Relaxed structures: MnPt on amorphous HfO2

The learned potential PET-MAD made the oxide and the electrode by melting and quenching. DFT then relaxed the atoms toward forces of 0.1 eV/Å.

A periodic stack of oxide and electrode (Hf42Mn45O84Pt45), relaxed in r2SCAN:
216
Lattice="10.5 0 0 0 10.5 0 0 0 26.2162" pbc="T T T"
Hf 6.092 3.402 0.026
O 7.78 4.764 0.294
Hf 0.993 0.774 0.419
Hf 10.232 7.861 0.464
Hf 7.724 0.473 0.731
O 1.19 9.276 0.884
O 5.919 1.573 1.074
O 9.593 1.13 1.178
O 8.908 9.136 1.272
O 9.986 4.092 1.419
O 1.279 6.886 1.492
O 6.758 6.772 1.581
O 3.814 9.065 1.734
O 2.199 4.523 1.847
O 6.556 9.572 1.844
O 5.85 4.181 1.925
O 9.349 6.622 1.978
O 1.363 1.618 2.29
Hf 7.797 4.939 2.345
O 7.846 2.744 2.419
Hf 7.849 8.066 2.722
Hf 2.107 8.315 2.707
Hf 9.839 2.451 2.8
Hf 0.606 5.353 2.764
Hf 5.761 2.432 3.014
O 4.065 0.969 3.199
Hf 5.121 9.764 3.234
O 1.05 9.652 3.592
O 9.275 4.417 3.748
Hf 2.488 2.127 3.894
O 6.564 0.762 3.971
O 4.172 3.345 3.969
O 0.949 3.516 3.988
O 7.687 6.264 3.999
O 1.283 6.792 4.119
O 3.687 8.436 4.112
O 9.237 1.282 4.341
O 6.305 8.416 4.311
O 8.865 8.9 4.34
O 6.815 3.547 4.803
Hf 10.412 10.193 5.035
O 1.263 1.305 5.38
Hf 8.324 5.002 5.453
O 5.32 5.645 5.546
Hf 7.47 1.63 5.588
Hf 4.591 7.424 5.598
Hf 4.748 3.766 5.901
Hf 7.653 8.525 5.943
O 5.455 1.835 6.032
O 2.722 3.434 6.017
O 10.463 5.142 5.995
Hf 0.767 3.206 6.244
Hf 0.988 6.913 6.197
O 8.956 3.042 6.275
O 0.285 8.713 6.297
O 2.909 6.962 6.486
O 8.251 10.387 6.502
O 8.404 6.775 6.581
O 5.696 8.681 6.69
Pt 5.563 1.315 8.038
Mn 8.817 3.307 8.115
Mn 7.884 10.495 8.44
Pt 3.156 2.697 8.462
Pt 3.106 5.618 8.507
Mn 8.505 6.571 8.506
Mn 5.608 9.102 8.489
Pt 5.517 3.974 8.694
Pt 0.384 5.038 8.651
Pt 0.529 2.349 8.902
Mn 7.566 2.271 9.075
Mn 7.692 4.95 9.184
Pt 5.545 6.532 9.178
Pt 1.269 7.413 9.386
Mn 7.25 8.355 9.39
Pt 9.576 8.769 9.492
Pt 1.123 10.345 9.638
Pt 3.868 10.441 9.589
Mn 6.49 0.137 10.102
Mn 5.157 2.172 10.423
Mn 3.291 4.333 10.514
Pt 9.037 0.737 10.557
Pt 9.221 3.55 10.598
Mn 9.586 6.276 10.608
Mn 3.479 7.097 10.641
Pt 2.432 1.872 10.844
Mn 1.366 4.274 10.802
Mn 7.515 6.639 10.897
Mn 2.742 8.846 11.103
Pt 5.457 8.604 11.184
Mn 6.927 2.239 11.396
Mn 5.936 4.71 11.399
Mn 1.68 6.182 11.618
Mn 8.12 8.841 11.608
Pt 0.243 8.287 11.872
Mn 0.968 0.277 12.188
Pt 4.097 0.249 12.336
Mn 7.583 4.451 12.271
Pt 6.774 0.108 12.656
Pt 4.354 2.962 12.676
Pt 10.33 4.702 12.732
Pt 3.86 5.691 12.677
Pt 9.448 2.143 12.989
Pt 6.207 6.823 13.029
Mn 9.326 10.206 13.043
Pt 8.845 6.778 13.101
Pt 1.611 2.671 13.156
Mn 1.98 9.483 13.221
Mn 4.285 8.402 13.576
Pt 6.848 2.456 13.873
Pt 1.515 6.221 14.192
Mn 5.591 4.598 14.305
Pt 7.684 8.803 14.482
Mn 3.143 4.077 14.643
Pt 10.44 8.481 14.609
Pt 0.723 0.627 14.84
Pt 8.271 4.578 14.754
Pt 3.554 0.433 14.903
Pt 0.389 3.841 15.211
Mn 5.202 8.752 15.232
Mn 4.638 2.68 15.306
Pt 4.044 6.311 15.316
Mn 8.89 1.74 15.39
Pt 6.488 0.412 15.589
Pt 2.497 8.49 15.553
Mn 2.327 2.358 15.8
Pt 6.659 6.662 15.753
Mn 9.802 6.272 15.876
Mn 9.105 10.309 15.997
Mn 6.97 2.972 16.396
Mn 5.756 4.53 16.543
Mn 0.142 1.788 17.032
Mn 9.126 3.682 16.978
Mn 1.941 0.191 17.108
Mn 0.439 8.381 17.078
Mn 4.127 10.004 17.124
Pt 3.53 4.094 17.202
Mn 8.005 5.266 17.282
Pt 8.419 8.046 17.322
Pt 2.204 6.394 17.403
Pt 5.093 1.74 17.631
Pt 4.724 7.679 17.571
Mn 10.244 6.201 17.697
Pt 1.007 3.996 17.94
Pt 8.2 1.425 17.977
Pt 6.453 9.822 18.008
Mn 2.495 1.888 18.108
Mn 10.25 10.195 18.059
Mn 2.365 8.804 18.158
O 7.219 5.21 18.925
Mn 10.473 1.875 19.238
O 10.141 6.162 19.719
Hf 6.949 7.053 19.742
O 3.253 1.892 19.936
Hf 10.471 8.075 20.026
O 10.158 10.243 20.039
O 1.995 8.577 20.073
O 7.444 1.383 20.175
O 5.023 6.898 20.174
O 6.425 9.467 20.18
Hf 1.967 0.326 20.332
O 9.364 3.222 20.262
Hf 7.41 3.594 20.262
O 5.442 3.102 20.407
Hf 0.337 4.497 20.469
O 8.516 8.091 20.498
Hf 5.414 0.888 20.646
O 3.909 10.035 20.613
O 0.908 2.038 21.069
Hf 3.79 8.079 21.052
Hf 8.227 10.073 21.106
O 2.171 4.649 21.281
O 7.276 5.551 21.324
Hf 3.729 3.385 21.407
O 0.138 8.173 22.121
O 4.3 1.696 22.318
O 7.433 3.16 22.303
O 6.634 0.311 22.421
O 10.445 5.505 22.389
O 1.828 10.458 22.359
O 9.257 0.741 22.481
O 4.574 4.949 22.626
O 2.656 7.064 22.61
O 4.797 8.465 22.727
O 8.18 8.767 22.839
Hf 0.543 1.535 23.042
Hf 6.602 4.836 23.095
Hf 1.73 5.221 23.259
O 2.312 3.058 23.437
Hf 9.205 7.057 23.376
O 6.546 6.933 23.62
Hf 1.38 8.896 23.588
Hf 7.816 1.692 23.69
Hf 6.449 9.159 23.776
O 9.653 2.712 23.903
Hf 4.341 6.807 24.021
O 8.378 5.214 24.171
Hf 4.045 1.818 24.34
O 5.908 2.662 24.26
O 0.567 0.05 24.598
O 5.002 0.049 24.613
O 0.292 7.572 24.625
O 2.954 8.382 24.792
O 2.975 5.622 24.887
O 0.603 4.974 25.034
O 7.585 10.443 25.037
O 5.62 5.2 25.102
O 8.545 7.593 25.34
O 5.44 8.069 25.476
Hf 9.509 3.879 25.567
O 7.923 2.384 25.718
O 2.911 0.717 25.813
Hf 6.95 6.554 25.824
O 0.912 2.655 25.902
O 3.984 3.162 25.924
Hf 3.961 9.509 26.006
Hf 2.25 4.16 26.178

A periodic stack of oxide and electrode (Hf42Mn45O84Pt45), relaxed in r2SCAN:
216
Lattice="10.5 0 0 0 10.5 0 0 0 26.8328" pbc="T T T"
O 9.611 0.281 0.113
O 3.356 3.984 0.164
O 1.578 6.248 0.246
Hf 6.441 3.039 0.523
O 8.413 3.615 0.474
Hf 5.489 10.464 0.625
Hf 5.877 7.162 0.757
O 1.495 8.761 0.782
O 4.307 8.785 0.879
O 4.027 6.31 1.003
O 7.03 9.028 1.038
O 4.761 1.903 1.284
O 9.915 5.54 1.309
O 2.135 0.951 1.502
Hf 10.293 3.55 1.48
O 9.639 8.317 1.664
Hf 0.172 10.151 1.692
O 7.475 6.321 1.78
Hf 0.691 7.064 1.882
O 5.588 4.247 2.098
Hf 3.614 4.652 2.162
O 10.296 1.708 2.307
O 1.613 3.722 2.471
O 7.184 2.408 2.561
O 5.501 10.454 2.691
O 8.675 10.331 2.815
O 5.699 7.771 3.043
Hf 7.88 8.455 2.976
O 2.399 7.877 3.07
Hf 7.268 4.655 3.243
Hf 4.066 9.049 3.232
Hf 2.009 1.646 3.435
O 9.18 3.803 3.465
Hf 5.46 1.814 3.553
O 3.708 2.974 3.632
O 0.959 10.272 3.629
O 0.876 5.993 3.652
Hf 8.757 1.567 3.757
O 3.924 5.662 3.849
O 9.497 8.112 4.233
O 3.569 0.441 4.298
O 7.554 6.29 4.405
O 6.061 3.84 4.619
Hf 0.48 4.303 4.719
O 6.936 1.248 4.841
O 0.744 2.36 4.767
Hf 2.443 6.826 4.884
O 7.051 8.947 4.905
O 4.032 8.247 5.086
Hf 5.874 7.237 5.262
O 9.274 0.576 5.438
Hf 0.213 9.591 5.415
Hf 4.197 4.19 5.451
O 2.205 4.852 5.602
O 0.914 7.678 5.843
Hf 9.059 6.972 5.873
O 9.697 5.009 6.042
O 3.974 2.424 6.263
O 4.752 5.911 6.308
Hf 7.517 10.37 6.318
O 1.615 10.463 6.533
Hf 3.567 0.583 6.642
O 9.184 8.901 6.715
O 5.468 10.396 6.668
O 7.23 7.077 6.783
Mn 9.61 4.587 7.965
Pt 1.704 7.386 8.324
Pt 4.173 6.416 8.415
Mn 9.945 8.649 8.445
Mn 1.091 10.17 8.417
Mn 5.563 0.042 8.544
Mn 7.737 6.837 8.58
Pt 7.967 1.396 8.737
Pt 0.067 2.19 8.72
Pt 7.267 3.93 8.693
Mn 10.088 6.175 8.824
Pt 1.729 4.441 8.978
Pt 2.889 1.928 9.166
Pt 7.605 9.33 9.247
Pt 3.342 9.695 9.207
Mn 5.584 1.773 9.5
Mn 5.412 8.178 9.462
Pt 4.67 4.068 9.65
Mn 6.467 6.098 9.728
Mn 9.821 10.499 9.709
Mn 9.208 3.999 10.309
Mn 2.776 6.392 10.362
Mn 9.04 7.688 10.466
Pt 1.05 8.625 10.624
Mn 1.092 1.016 10.684
Mn 0.493 3.275 10.975
Mn 6.77 3.651 11.12
Pt 0.35 5.926 11.103
Pt 5.61 10.265 11.123
Mn 6.716 7.893 11.233
Mn 8.919 1.723 11.409
Mn 4.217 2.013 11.42
Pt 3.894 8.207 11.396
Mn 3.034 0.228 11.573
Pt 2.784 4.296 11.643
Pt 5.106 5.817 11.792
Pt 8.141 5.754 11.776
Pt 8.431 9.731 11.944
Mn 6.592 1.927 11.995
Pt 0.478 10.176 12.74
Mn 9.923 7.703 12.796
Pt 1.917 2.074 12.905
Pt 2.032 6.809 12.892
Mn 9.861 1.98 13.052
Pt 4.98 3.58 13.263
Pt 10.344 4.453 13.28
Mn 6.475 9.244 13.407
Mn 5.187 7.753 13.543
Pt 7.824 3.512 13.601
Pt 4.934 0.69 13.664
Pt 3.093 9.24 13.667
Mn 7.854 0.895 13.994
Mn 2.391 4.458 14.077
Pt 6.604 5.848 14.053
Mn 9.003 6.612 14.199
Mn 8.775 9.154 14.414
Pt 0.825 8.509 14.805
Mn 1.863 0.425 14.968
Mn 0.995 5.911 15.019
Pt 3.382 6.809 15.224
Mn 10.049 0.36 15.256
Pt 3.46 2.452 15.262
Pt 0.727 2.686 15.308
Pt 6.165 2.338 15.405
Mn 6.999 7.945 15.424
Mn 4.826 9.072 15.392
Mn 6.768 10.24 15.615
Mn 8.716 2.201 15.689
Pt 9.481 4.709 15.881
Mn 6.878 4.611 16.149
Mn 9.708 7.279 16.197
Mn 5.534 6.215 16.352
Pt 2.567 4.645 16.708
Mn 2.089 0.652 16.805
Pt 4.772 0.615 17.053
Mn 4.925 3.734 17.136
Mn 1.38 6.876 17.103
Pt 8.413 9.232 17.16
Mn 9.996 1.233 17.264
Pt 0.526 9.325 17.314
Pt 3.15 9.001 17.363
Pt 7.483 1.183 17.547
Pt 7.841 6.532 17.576
Pt 5.821 8.527 17.594
Pt 0.514 3.431 17.968
Pt 8.248 3.675 17.965
Mn 10.45 5.923 17.993
Pt 3.862 6.562 18.074
Pt 3.049 2.497 18.166
Mn 5.932 4.872 18.253
O 10.239 6.381 19.791
O 2.674 1.214 19.872
O 6.621 4.803 20.046
Hf 1.096 2.403 20.376
Hf 8.117 6.307 20.368
O 7.532 8.106 20.463
O 5.462 10.311 20.673
O 1.628 4.2 20.996
O 9.864 2.037 21.119
Hf 4.059 0.993 21.285
O 4.498 3.076 21.509
Hf 0.866 6.052 21.473
Hf 6.81 9.378 21.78
Hf 6.141 4.262 21.914
O 8.831 10.051 21.871
O 9.405 5.824 22.018
O 2.907 6.149 22.006
O 2.949 9.735 22.14
O 6.866 6.098 22.193
O 2.208 1.993 22.369
O 0.923 7.831 22.53
Hf 8.769 1.448 22.633
O 7.783 3.367 22.556
O 6.788 0.849 22.748
Hf 2.934 3.974 22.65
O 5.247 8.189 22.836
Hf 3.226 7.909 22.956
Hf 9.912 8.962 23.261
O 4.357 1.025 23.417
O 0.94 4.871 23.397
O 4.841 4.869 23.442
O 7.889 8.374 23.463
O 0.331 0.278 23.575
Hf 9.202 4.616 23.594
Hf 2.518 0.348 23.834
O 9.76 2.741 24.062
Hf 6.571 7.057 24.055
O 8.453 0.559 24.639
Hf 6 1.045 24.638
O 7.623 5.326 24.592
O 2.871 3.527 24.661
O 2.767 8.888 24.699
O 2.856 6.201 24.942
O 9.839 8.69 25.188
Hf 10.281 1.336 25.367
O 5.639 2.982 25.424
Hf 4.57 4.857 25.438
O 9.955 5.328 25.414
O 6.225 9.674 25.393
Hf 1.415 4.858 25.458
O 1.714 0.922 25.592
O 5.071 6.998 25.552
O 4.219 0.68 25.942
Hf 8.19 9.447 26.047
O 7.562 7.404 26.07
Hf 2.911 7.74 26.483
O 0.725 3.058 26.56
O 6.948 1.16 26.725
O 6.252 5.095 26.712
Hf 8.362 5.622 26.657
Hf 2.957 1.971 26.817

A periodic stack of oxide and electrode (Hf42Mn45O84Pt45), relaxed in r2SCAN:
216
Lattice="10.5 0 0 0 10.5 0 0 0 26.2699" pbc="T T T"
O 0.267 9.159 0.006
Hf 0.882 0.563 0.06
O 2.654 1.703 0.145
O 4.458 9.695 0.103
O 2.705 4.573 0.254
O 9.343 1.162 0.386
Hf 4.334 5.855 0.408
O 2.827 7.375 0.398
Hf 7.094 3.731 0.534
O 7.183 5.713 0.476
O 9.027 7.531 0.543
O 7.161 9.345 0.511
O 5.755 1.837 1.055
Hf 3.792 2.948 1.245
Hf 0.684 7.559 1.188
O 5.273 7.352 1.488
Hf 7.296 7.577 1.625
O 0.138 3.429 1.708
Hf 4.117 8.92 2.049
O 0.77 0.743 2.141
O 4.881 4.715 2.059
O 2.122 9.072 2.082
O 7.729 3.103 2.312
Hf 9.5 1.696 2.382
O 2.554 3.785 2.692
O 0.562 6.121 2.657
O 10.204 8.557 2.853
O 7.943 0.545 2.983
O 5.014 10.385 3.015
Hf 6.191 1.696 3.087
O 4.309 2.355 3.138
O 7.057 8.509 3.343
O 7.693 6.049 3.39
Hf 0.854 4.222 3.592
Hf 1.198 9.888 3.703
Hf 4.121 4.347 3.992
O 3.876 8.323 4.016
O 9.569 2.902 4.054
Hf 10.229 7.144 4.33
O 6.22 3.467 4.405
O 10.037 0.339 4.488
Hf 8.121 4.348 4.482
O 2.389 5.383 4.611
Hf 7.995 9.89 4.721
O 2.654 0.329 4.831
O 9.95 5.239 4.884
O 4.884 6.136 4.876
Hf 6.696 7.108 4.926
O 6.327 0.877 4.999
O 1.339 8.115 4.955
O 1.227 2.859 5.179
Hf 4.616 9.919 5.16
O 8.717 8.031 5.26
Hf 3.103 7.064 5.549
O 6.325 8.937 5.712
O 4.11 3.273 5.767
Hf 9.87 1.845 5.944
O 8.09 2.945 6.133
O 7.332 5.546 6.061
Hf 2.634 1.891 6.184
Hf 5.978 2.496 6.272
O 8.529 0.278 6.527
O 3.737 8.701 6.559
O 4.526 0.916 6.698
O 0.931 1.151 7.055
Mn 6.959 5.489 7.905
Pt 2.962 5.507 8.05
Mn 7.806 10.336 8.206
Pt 0.558 6.737 8.327
Pt 8.748 3.151 8.361
Mn 4.723 1.127 8.524
Pt 4.009 8.2 8.605
Mn 1.12 2.023 8.669
Mn 5.341 6.019 8.735
Pt 5.805 3.417 8.809
Mn 0.684 4.27 8.905
Pt 6.737 8.136 8.981
Mn 2.957 2.73 9.072
Pt 0.636 9.401 9.175
Mn 6.843 1.121 9.319
Pt 8.907 5.598 9.411
Mn 9.181 7.995 9.447
Pt 9.544 0.935 9.618
Pt 2.846 0.16 9.793
Mn 5.274 10.019 9.929
Mn 2.163 6.777 10.123
Pt 3.959 4.641 10.503
Mn 8.044 9.639 10.503
Mn 1.449 4.172 10.608
Mn 9.236 3.171 10.784
Mn 7.406 3.03 10.898
Pt 6.575 5.333 10.853
Mn 2.063 8.501 10.91
Pt 4.553 1.993 10.981
Pt 4.515 7.239 11.045
Pt 1.245 1.759 11.191
Mn 8.237 7.339 11.355
Mn 10.081 8.798 11.405
Pt 0.083 6.16 11.545
Mn 6.371 8.761 11.611
Pt 6.702 0.788 11.985
Pt 4.089 9.885 12.139
Pt 9.379 0.94 12.248
Mn 2.612 5.852 12.235
Pt 3.078 3.294 12.787
Pt 0.229 3.674 12.788
Pt 8.4 4.986 12.901
Mn 4.737 5.319 12.894
Mn 8.131 9.176 12.932
Pt 6.121 3.19 13.215
Pt 1.27 7.912 13.201
Pt 6.608 6.952 13.453
Mn 9.262 7.377 13.502
Pt 2.336 0.804 13.649
Pt 3.957 7.627 13.788
Mn 5.92 9.409 13.944
Mn 4.958 0.982 14.047
Mn 1.373 5.552 14.059
Pt 10.301 9.939 14.224
Mn 7.766 0.645 14.356
Mn 9.648 2.143 14.507
Mn 3.252 5.1 14.639
Mn 8.148 3.348 14.832
Pt 1.565 3.037 14.988
Mn 9.959 4.736 15.188
Mn 4.222 2.903 15.264
Pt 5.854 5.123 15.255
Mn 8.293 6.109 15.254
Pt 2.174 9.134 15.333
Mn 6.463 2.108 15.522
Pt 8.014 8.804 15.467
Pt 0.242 7.056 15.65
Mn 5.641 8.072 15.726
Mn 3.573 0.709 15.924
Mn 0.891 0.808 16.084
Mn 5.82 10.474 16.05
Mn 9.006 0.671 16.173
Pt 3.743 6.695 16.501
Pt 9.948 2.911 16.919
Pt 1.507 4.978 16.936
Mn 4.063 9.154 16.859
Pt 10.218 9.168 17.141
Mn 5.062 2.18 17.232
Pt 7.202 3.757 17.33
Pt 2.53 2.438 17.377
Pt 9.275 5.578 17.508
Pt 4.413 4.425 17.567
Pt 6.654 6.395 17.615
Mn 2.026 8.026 17.666
Mn 1.945 10.316 17.727
Pt 7.231 1.116 17.863
Pt 6.59 9.008 18.027
Mn 4.381 0.501 18.196
Mn 8.656 7.838 18.249
Pt 4.176 8.327 19.094
O 1.582 7.173 19.315
O 1.252 0.307 19.407
Hf 1.938 5.124 19.562
O 3.865 4.984 19.7
O 4.172 1.088 20.032
O 7.909 1.263 20.004
O 9.158 8.093 19.979
Hf 0.723 8.895 20.047
O 1.411 3.267 20.343
Hf 5.554 5.887 20.265
O 6.485 4.019 20.408
Hf 6.11 1.935 20.475
Hf 2.225 1.417 20.767
Hf 8.053 9.803 20.765
O 5.132 7.868 20.989
O 9.55 4.925 21.073
O 6.181 0.052 21.379
O 2.158 9.71 21.511
O 9.937 10.018 21.518
O 1.866 5.384 21.644
O 7.188 6.185 21.59
Hf 4.382 9.722 21.574
O 0.522 7.704 21.716
Hf 9.178 7.043 22.011
Hf 7.805 4.258 22.094
Hf 0.437 3.886 22.222
O 7.648 8.47 22.219
O 4.638 5.793 22.266
O 3.628 1.045 22.391
O 6.491 2.58 22.401
O 1.321 1.997 22.535
O 9.199 2.896 22.916
Hf 0.745 9.232 23.133
Hf 6.059 7.152 23.155
Hf 2.865 5.662 23.307
O 9.169 5.536 23.368
O 4.809 8.876 23.442
O 3.587 3.637 23.7
O 6.747 4.887 23.819
O 2.154 7.607 23.751
O 9.762 8.006 23.899
Hf 5.523 3.248 24.032
O 1.215 4.56 23.997
Hf 2.736 1.75 24.053
O 10.095 0.068 24.343
O 7.613 0.133 24.552
Hf 9.013 1.821 24.623
O 2.186 10.206 24.568
O 4.73 1.411 24.669
O 7.393 7.493 24.679
O 4.509 6.631 24.76
Hf 3.458 8.527 24.974
O 0.614 2.258 25.112
O 7.085 2.391 25.239
Hf 8.748 5.998 25.28
Hf 8.764 9.13 25.325
Hf 6.059 0.433 25.843
O 8.984 3.95 25.764
O 5.153 3.994 25.989
Hf 0.767 4.106 26.119
O 0.226 6.014 26.062

A periodic stack of oxide and electrode (Hf42Mn45O84Pt45), relaxed in r2SCAN:
216
Lattice="10.5 0 0 0 10.5 0 0 0 26.4431" pbc="T T T"
Hf 5.722 1.471 0.044
Hf 3.361 8.868 0.05
Hf 8.395 4.434 0.179
Hf 8.851 8.959 0.211
O 2.13 0.017 0.537
Hf 5.792 6.563 0.452
O 4.677 10.338 0.84
O 7.037 8.369 0.859
O 1.913 5.196 1.107
O 9.929 7.429 1.057
O 2.304 2.599 1.188
O 1.909 7.769 1.179
O 7.178 0.784 1.367
O 7.274 5.567 1.505
O 4.385 7.746 1.506
O 10.328 1.899 1.603
O 9.855 4.754 1.574
O 4.817 2.318 1.71
O 9.605 9.828 1.846
O 4.631 5.224 1.862
Hf 3.134 0.827 2.185
O 7.667 3.255 2.171
Hf 0.921 3.614 2.309
Hf 3.038 6.412 2.444
Hf 6.156 9.597 2.376
Hf 8.64 1.502 2.741
Hf 5.747 3.82 2.707
Hf 0.24 8.342 2.724
O 1.73 9.833 3.006
Hf 8.573 5.15 3.285
O 4.562 10.433 3.435
O 2.309 4.421 3.624
O 1.393 6.863 3.643
O 7.713 10.324 3.612
O 9.838 3.447 3.673
O 9.229 7.016 3.666
O 2.182 1.724 3.768
O 5.97 8.282 3.814
O 6.641 5.191 4.039
O 3.829 6.495 4.386
O 4.898 3.33 4.474
O 7.651 2.219 4.695
O 9.949 1.148 4.789
O 10.311 9.06 4.838
Hf 1.361 10.426 4.892
Hf 4.832 9.088 5.206
Hf 2.8 2.89 5.305
Hf 2.024 5.76 5.273
O 8.979 5.107 5.37
Hf 5.311 5.507 5.54
O 2.887 9.337 5.511
Hf 8.402 10.469 5.468
Hf 9.627 3.149 5.737
O 1.022 3.948 5.742
Hf 9.472 7.126 5.74
O 6.194 0.051 5.838
Hf 6.07 2.241 6.011
O 3.518 4.705 6.214
O 4.12 1.724 6.277
O 8.215 8.596 6.253
O 1.717 1.375 6.352
O 5.438 7.348 6.359
O 0.79 6.773 6.473
O 6.216 4.148 6.784
Mn 3.045 1.001 7.719
Mn 6.142 10.1 7.686
Pt 8.095 1.533 7.846
Mn 5.768 8.048 8.005
Mn 7.733 8.894 8.023
Pt 0.289 2.099 8.13
Pt 8.661 5.859 8.257
Mn 0.917 6.287 8.39
Mn 6.92 3.742 8.512
Pt 2.797 4.575 8.591
Pt 5.306 1.61 8.924
Pt 3.918 9.515 8.906
Mn 2.681 2.096 9.139
Mn 9.116 3.575 9.125
Mn 2.065 7.608 9.171
Pt 9.797 8.1 9.184
Pt 1.255 10.152 9.248
Pt 4.399 6.535 9.353
Mn 0.729 4.105 9.826
Pt 9.015 10.482 9.799
Pt 7.107 7.26 10.027
Pt 4.921 3.981 10.213
Mn 7.26 4.902 10.246
Pt 6.394 9.917 10.305
Mn 10.129 5.914 10.403
Pt 7.38 2.132 10.593
Mn 2.054 5.8 10.741
Pt 0.066 1.926 10.877
Pt 3.138 0.458 11.05
Mn 8.969 3.952 11.348
Pt 0.907 8.021 11.322
Pt 3.811 8.211 11.302
Pt 2.484 3.058 11.573
Mn 4.991 1.988 11.764
Mn 5.1 6.028 11.822
Mn 8.871 7.854 11.804
Mn 6.414 8.205 12.181
Pt 10.006 10.216 12.278
Pt 6.682 4.017 12.482
Pt 0.502 4.845 12.518
Mn 5.164 10.204 12.477
Mn 3.685 5.035 12.576
Mn 8.583 6.031 12.583
Mn 7.435 10.225 12.688
Mn 2.206 6.73 13.048
Pt 8.636 2.016 13.064
Pt 2.254 9.437 13.179
Mn 0.745 1.966 13.369
Mn 6.153 1.51 13.564
Pt 3.412 1.367 13.66
Pt 4.526 8.052 13.869
Pt 10.418 8.135 13.866
Mn 7.815 8.192 13.873
Pt 6.351 6.122 14.201
Mn 0.883 0.494 14.469
Pt 4.878 3.635 14.46
Pt 2.166 3.747 14.525
Mn 6.156 9.876 14.587
Pt 9.952 3.745 14.727
Mn 0.794 5.907 14.743
Mn 3.673 5.866 14.736
Mn 8.977 6.306 14.803
Mn 7.488 3.511 14.891
Pt 8.711 10.292 14.949
Pt 2.218 7.778 15.572
Pt 3.585 9.969 15.603
Mn 7.624 1.926 15.868
Pt 5.281 1.399 15.999
Mn 2.092 1.687 16.138
Mn 4.853 7.434 16.306
Pt 10.062 1.512 16.384
Mn 5.034 5.301 16.438
Pt 7.384 8.175 16.363
Pt 10.046 8.269 16.445
Mn 2.38 5.489 16.638
Mn 1.056 3.627 16.85
Pt 7.504 5.553 16.755
Mn 3.687 3.346 16.857
Pt 10.236 5.745 17.076
Mn 8.926 3.56 17.258
Pt 1.222 10.05 17.347
Pt 6.275 3.343 17.447
Pt 5.472 9.522 17.552
Pt 3.487 0.959 18.002
Mn 1.501 7.453 17.98
Mn 3.135 8.576 18.009
Mn 1.126 1.94 18.241
Mn 2.752 3.829 18.428
Pt 3.909 6.192 18.452
Mn 10.132 3.806 18.692
Hf 6.776 6.929 19.109
O 0.589 7.651 19.599
O 3.15 8.998 19.895
O 1 1.294 20.098
O 7.944 5.761 20.123
O 3.271 3.603 20.247
Hf 1.159 9.559 20.217
O 4.757 0.699 20.295
O 7.044 8.618 20.287
O 5.13 6.893 20.371
O 9.865 3.619 20.497
Hf 2.953 1.694 20.647
Hf 5.006 9.123 20.704
O 9.771 10.132 20.806
O 7.918 2.004 20.927
O 5.976 3.781 20.937
Hf 4.181 5.173 21.152
Hf 7.955 4.156 21.298
Hf 0.556 6.568 21.327
Hf 9.917 1.699 21.5
O 2.336 5.848 21.458
Hf 5.996 1.808 21.573
Hf 8.241 9.273 21.856
O 2.362 0.143 21.965
O 1.197 8.322 21.998
O 9.208 7.553 22.05
O 6.281 10.238 22.166
O 4.069 2.121 22.372
O 4.253 8.614 22.572
O 1.219 2.52 22.653
O 10.261 5.463 22.854
O 8.901 0.439 22.969
O 9.158 3.018 23.007
O 7.431 5.17 22.987
O 4.593 4.981 23.053
O 6.6 2.53 23.387
Hf 2.34 9.135 23.397
O 7.383 8.278 23.651
Hf 8.676 6.611 23.828
Hf 2.821 1.547 23.851
Hf 0.316 3.851 24.02
Hf 5.652 9.268 24.022
Hf 5.957 4.349 24.253
O 1.326 0.185 24.397
Hf 8.253 1.629 24.423
O 3.818 10.249 24.558
O 6.611 0.322 25.017
O 1.774 5.119 25.001
O 9.791 7.875 25.078
O 2.116 7.956 25.066
O 4.274 2.505 25.248
O 1.71 2.638 25.187
O 9.71 5.333 25.321
O 7.183 5.796 25.405
O 9.698 2.764 25.477
O 5.015 7.999 25.469
O 9.336 0.238 25.728
O 4.727 5.094 25.809
O 7.045 3.028 25.862
Hf 0.782 6.702 26.072
Hf 0.578 1.15 26.223
Hf 3.018 4.008 26.178
